Relaxed structures: Fm-3m MgSe(100) on F-43m InP(100)

5 cells of MgSe(100) on 4 of InP(100), with [031] along [01-1]; the film is strained by −3.4% and −3.4% in the plane and +2.2% along its normal. The learned potential PET-MAD placed the film on the substrate, for up to three pairs of terminations. DFT then relaxed up to 6 Å on each side of the interface, with the rest of the substrate held and the rest of the film rigid, and the same atoms of each slab alone.

The interface (32 In, 35 Mg, 32 P and 35 Se atoms), relaxed in r2SCAN+rVV10:
134
Lattice="0 8.3241 0 -8.3241 0 0 0 0 56" pbc="T T F"
In -0.001 0.005 7.352
In -4.163 4.167 7.352
P -4.161 1.784 7.557
P 0.001 2.387 7.559
P -8.323 5.946 7.557
P -4.161 6.549 7.559
In -6.242 2.08 9.112
In -2.084 2.08 9.113
In -6.246 6.242 9.113
In -2.08 6.242 9.112
P -6.236 4.16 10.601
P -2.088 4.161 10.6
P -6.25 8.323 10.6
P -2.074 8.322 10.601
In -4.162 0 12.064
In 0 0 12.064
In -4.162 4.162 12.064
In 0 4.162 12.064
P -4.162 2.081 13.535
P 0 2.081 13.535
P -4.162 6.243 13.535
P 0 6.243 13.535
In -6.243 2.081 15.007
In -2.081 2.081 15.007
In -6.243 6.243 15.007
In -2.081 6.243 15.007
P -6.243 0 16.478
P -2.081 0 16.478
P -6.243 4.162 16.478
P -2.081 4.162 16.478
In -4.162 0 17.95
In 0 0 17.95
In -4.162 4.162 17.95
In 0 4.162 17.95
P -4.162 2.081 19.421
P 0 2.081 19.421
P -4.162 6.243 19.421
P 0 6.243 19.421
In -6.243 2.081 20.893
In -2.081 2.081 20.893
In -6.243 6.243 20.893
In -2.081 6.243 20.893
P -6.243 0 22.364
P -2.081 0 22.364
P -6.243 4.162 22.364
P -2.081 4.162 22.364
In -4.162 0 23.836
In 0 0 23.836
In -4.162 4.162 23.836
In 0 4.162 23.836
P -8.318 2.096 25.323
P -4.172 2.066 25.323
P -8.314 6.234 25.286
P -4.18 6.253 25.286
In -2.085 6.241 26.735
In -6.245 2.087 26.827
In -2.083 2.08 26.815
In -6.248 6.246 26.772
P -6.002 4.192 28.335
P -2.41 4.192 28.285
P -6.494 8.306 28.33
P -1.763 8.289 28.285
In -0.072 4.432 28.927
In -4.103 8.059 28.93
Mg -5.323 4.43 30.889
Mg -7.211 8.086 30.873
Se -7.96 5.451 31.412
Se -4.565 7.066 31.419
Se -6.268 2.094 31.732
Se -1.262 0.447 31.879
Se -2.946 3.748 31.881
Mg -2.101 6.259 31.994
Mg -3.76 1.277 32.114
Mg -0.449 2.917 32.113
Mg -6.267 2.097 34.544
Mg -1.203 0.428 34.596
Mg -3.006 3.769 34.597
Se -2.104 6.26 34.636
Se -3.765 1.209 34.697
Se -0.444 2.988 34.696
Se -5.466 4.598 34.653
Se -7.068 7.921 34.655
Mg -7.889 5.479 34.797
Mg -4.644 7.042 34.794
Se -1.273 0.433 37.461
Mg -3.77 1.266 37.461
Se -6.267 2.098 37.461
Mg -0.44 2.931 37.461
Se -2.937 3.763 37.461
Mg -5.435 4.596 37.461
Se -7.932 5.428 37.461
Mg -2.105 6.26 37.461
Se -4.602 7.093 37.461
Mg -7.099 7.925 37.461
Mg -1.273 0.433 40.247
Se -3.77 1.266 40.247
Mg -6.267 2.098 40.247
Se -0.44 2.931 40.247
Mg -2.937 3.763 40.247
Se -5.435 4.596 40.247
Mg -7.932 5.428 40.247
Se -2.105 6.26 40.247
Mg -4.602 7.093 40.247
Se -7.099 7.925 40.247
Se -1.273 0.433 43.033
Mg -3.77 1.266 43.033
Se -6.267 2.098 43.033
Mg -0.44 2.931 43.033
Se -2.937 3.763 43.033
Mg -5.435 4.596 43.033
Se -7.932 5.428 43.033
Mg -2.105 6.26 43.033
Se -4.602 7.093 43.033
Mg -7.099 7.925 43.033
Se -3.772 1.262 45.776
Se -0.442 2.927 45.776
Se -5.437 4.592 45.776
Se -2.107 6.257 45.776
Se -7.102 7.922 45.776
Mg -1.275 0.431 45.904
Mg -6.269 2.096 45.904
Mg -2.939 3.761 45.904
Mg -7.934 5.426 45.904
Mg -4.604 7.09 45.904
Mg -3.772 1.262 48.436
Mg -0.443 2.927 48.436
Mg -5.437 4.592 48.436
Mg -2.108 6.257 48.436
Mg -7.102 7.921 48.436
Se -1.275 0.428 48.685
Se -6.269 2.093 48.685
Se -2.94 3.758 48.685
Se -7.934 5.423 48.685
Se -4.604 7.088 48.685

The strained slab of Fm-3m MgSe(100) alone (35 Mg and 35 Se atoms), relaxed in r2SCAN+rVV10:
70
Lattice="0 8.3241 0 -8.3241 0 0 0 0 30.24" pbc="T T F"
Se -1.276 0.44 6.66
Se -6.271 2.105 6.66
Se -2.941 3.77 6.66
Se -7.935 5.435 6.66
Se -4.606 7.1 6.66
Mg -3.773 1.273 6.927
Mg -0.444 2.937 6.927
Mg -5.438 4.602 6.927
Mg -2.108 6.267 6.927
Mg -7.103 7.932 6.927
Mg -1.276 0.44 9.466
Mg -6.27 2.105 9.464
Mg -2.941 3.77 9.466
Mg -7.935 5.435 9.465
Mg -4.606 7.1 9.465
Se -3.773 1.273 9.576
Se -0.444 2.938 9.576
Se -5.438 4.603 9.576
Se -2.108 6.267 9.576
Se -7.103 7.932 9.576
Se -1.276 0.442 12.333
Mg -3.773 1.274 12.333
Se -6.271 2.107 12.333
Mg -0.444 2.939 12.333
Se -2.941 3.771 12.333
Mg -5.438 4.604 12.333
Se -7.935 5.436 12.333
Mg -2.108 6.269 12.333
Se -4.606 7.101 12.333
Mg -7.103 7.933 12.333
Mg -1.276 0.442 15.119
Se -3.773 1.274 15.119
Mg -6.271 2.107 15.119
Se -0.444 2.939 15.119
Mg -2.941 3.771 15.119
Se -5.438 4.604 15.119
Mg -7.935 5.436 15.119
Se -2.108 6.269 15.119
Mg -4.606 7.101 15.119
Se -7.103 7.933 15.119
Se -1.276 0.442 17.905
Mg -3.773 1.274 17.905
Se -6.271 2.107 17.905
Mg -0.444 2.939 17.905
Se -2.941 3.771 17.905
Mg -5.438 4.604 17.905
Se -7.935 5.436 17.905
Mg -2.108 6.269 17.905
Se -4.606 7.101 17.905
Mg -7.103 7.933 17.905
Se -3.776 1.271 20.648
Se -0.446 2.936 20.648
Se -5.44 4.6 20.648
Se -2.111 6.265 20.648
Se -7.105 7.93 20.648
Mg -1.278 0.439 20.776
Mg -6.273 2.104 20.776
Mg -2.943 3.769 20.776
Mg -7.937 5.434 20.776
Mg -4.608 7.099 20.776
Mg -3.776 1.27 23.308
Mg -0.446 2.935 23.308
Mg -5.441 4.6 23.308
Mg -2.111 6.265 23.308
Mg -7.106 7.93 23.308
Se -1.278 0.437 23.557
Se -6.273 2.102 23.557
Se -2.943 3.766 23.557
Se -7.938 5.431 23.557
Se -4.608 7.096 23.557

The interface (32 In, 35 Mg, 32 P and 35 Se atoms), relaxed in r2SCAN+rVV10:
134
Lattice="0 8.3241 0 -8.3241 0 0 0 0 56" pbc="T T F"
P -4.158 2.026 6.548
P -8.32 6.188 6.548
In -5.768 2.087 8.37
In -2.56 2.091 8.38
In -1.606 6.25 8.37
In -6.722 6.253 8.38
P -6.248 0.008 9.781
P -2.081 0.005 9.778
P -6.243 4.167 9.778
P -2.086 4.17 9.781
In -0.003 0.025 11.277
In -0.002 4.137 11.272
In -4.165 4.187 11.277
In -4.164 8.3 11.272
P -4.162 2.081 12.741
P 0 2.081 12.741
P -4.162 6.243 12.741
P 0 6.243 12.741
In -6.243 2.081 14.213
In -2.081 2.081 14.213
In -6.243 6.243 14.213
In -2.081 6.243 14.213
P -6.243 0 15.684
P -2.081 0 15.684
P -6.243 4.162 15.684
P -2.081 4.162 15.684
In -4.162 0 17.156
In 0 0 17.156
In -4.162 4.162 17.156
In 0 4.162 17.156
P -4.162 2.081 18.627
P 0 2.081 18.627
P -4.162 6.243 18.627
P 0 6.243 18.627
In -6.243 2.081 20.099
In -2.081 2.081 20.099
In -6.243 6.243 20.099
In -2.081 6.243 20.099
P -6.243 0 21.57
P -2.081 0 21.57
P -6.243 4.162 21.57
P -2.081 4.162 21.57
In -4.162 0 23.042
In 0 0 23.042
In -4.162 4.162 23.042
In 0 4.162 23.042
P -4.162 2.081 24.513
P 0 2.081 24.513
P -4.162 6.243 24.513
P 0 6.243 24.513
In -6.265 2.074 25.937
In -2.071 2.083 26.014
In -2.071 6.23 26.016
In -6.247 6.257 25.993
P -6.332 0.058 27.449
P -6.243 4.112 27.393
P -1.989 0.006 27.531
P -1.879 4.139 27.541
In -4.081 4.513 28.644
In -4.175 7.932 28.686
In -8.087 4.629 29.16
In -8.26 7.933 29.183
P -5.078 6.172 30.127
P -7.784 2.069 30.354
Se -0.656 2.345 32.349
Se -3.828 0.708 32.535
Mg -6.323 1.499 32.533
Se -2.161 5.626 32.645
Mg -4.68 6.496 32.605
Se -7.244 7.378 32.709
Mg -3.163 3.22 32.821
Se -5.609 3.983 32.768
Mg -8.021 4.889 32.876
Mg -1.4 8.112 32.865
Mg -3.899 0.665 35.364
Mg -5.529 3.998 35.446
Mg -2.214 5.667 35.398
Mg -7.185 7.344 35.417
Se -6.375 1.509 35.467
Se -2.984 3.139 35.469
Se -8.047 4.822 35.529
Se -4.692 6.5 35.465
Se -1.383 8.191 35.505
Mg -0.496 2.326 35.658
Se -3.865 0.671 38.278
Mg -6.362 1.503 38.278
Se -0.535 2.336 38.278
Mg -3.033 3.168 38.278
Se -5.53 4 38.278
Mg -8.027 4.833 38.278
Se -2.2 5.665 38.278
Mg -4.697 6.498 38.278
Se -7.195 7.33 38.278
Mg -1.368 8.162 38.278
Mg -3.865 0.671 41.064
Se -6.362 1.503 41.064
Mg -0.535 2.336 41.064
Se -3.033 3.168 41.064
Mg -5.53 4 41.064
Se -8.027 4.833 41.064
Mg -2.2 5.665 41.064
Se -4.697 6.498 41.064
Mg -7.195 7.33 41.064
Se -1.368 8.162 41.064
Se -3.865 0.671 43.85
Mg -6.362 1.503 43.85
Se -0.535 2.336 43.85
Mg -3.033 3.168 43.85
Se -5.53 4 43.85
Mg -8.027 4.833 43.85
Se -2.2 5.665 43.85
Mg -4.697 6.498 43.85
Se -7.195 7.33 43.85
Mg -1.368 8.162 43.85
Se -6.364 1.5 46.593
Se -3.035 3.165 46.593
Se -8.029 4.829 46.593
Se -4.7 6.494 46.593
Se -1.37 8.159 46.593
Mg -3.867 0.669 46.721
Mg -0.537 2.333 46.721
Mg -5.532 3.998 46.721
Mg -2.202 5.663 46.721
Mg -7.197 7.328 46.721
Mg -6.365 1.499 49.253
Mg -3.035 3.164 49.253
Mg -8.03 4.829 49.253
Mg -4.7 6.494 49.253
Mg -1.37 8.159 49.253
Se -3.867 0.666 49.502
Se -0.537 2.33 49.502
Se -5.532 3.995 49.502
Se -2.202 5.66 49.502
Se -7.197 7.325 49.502
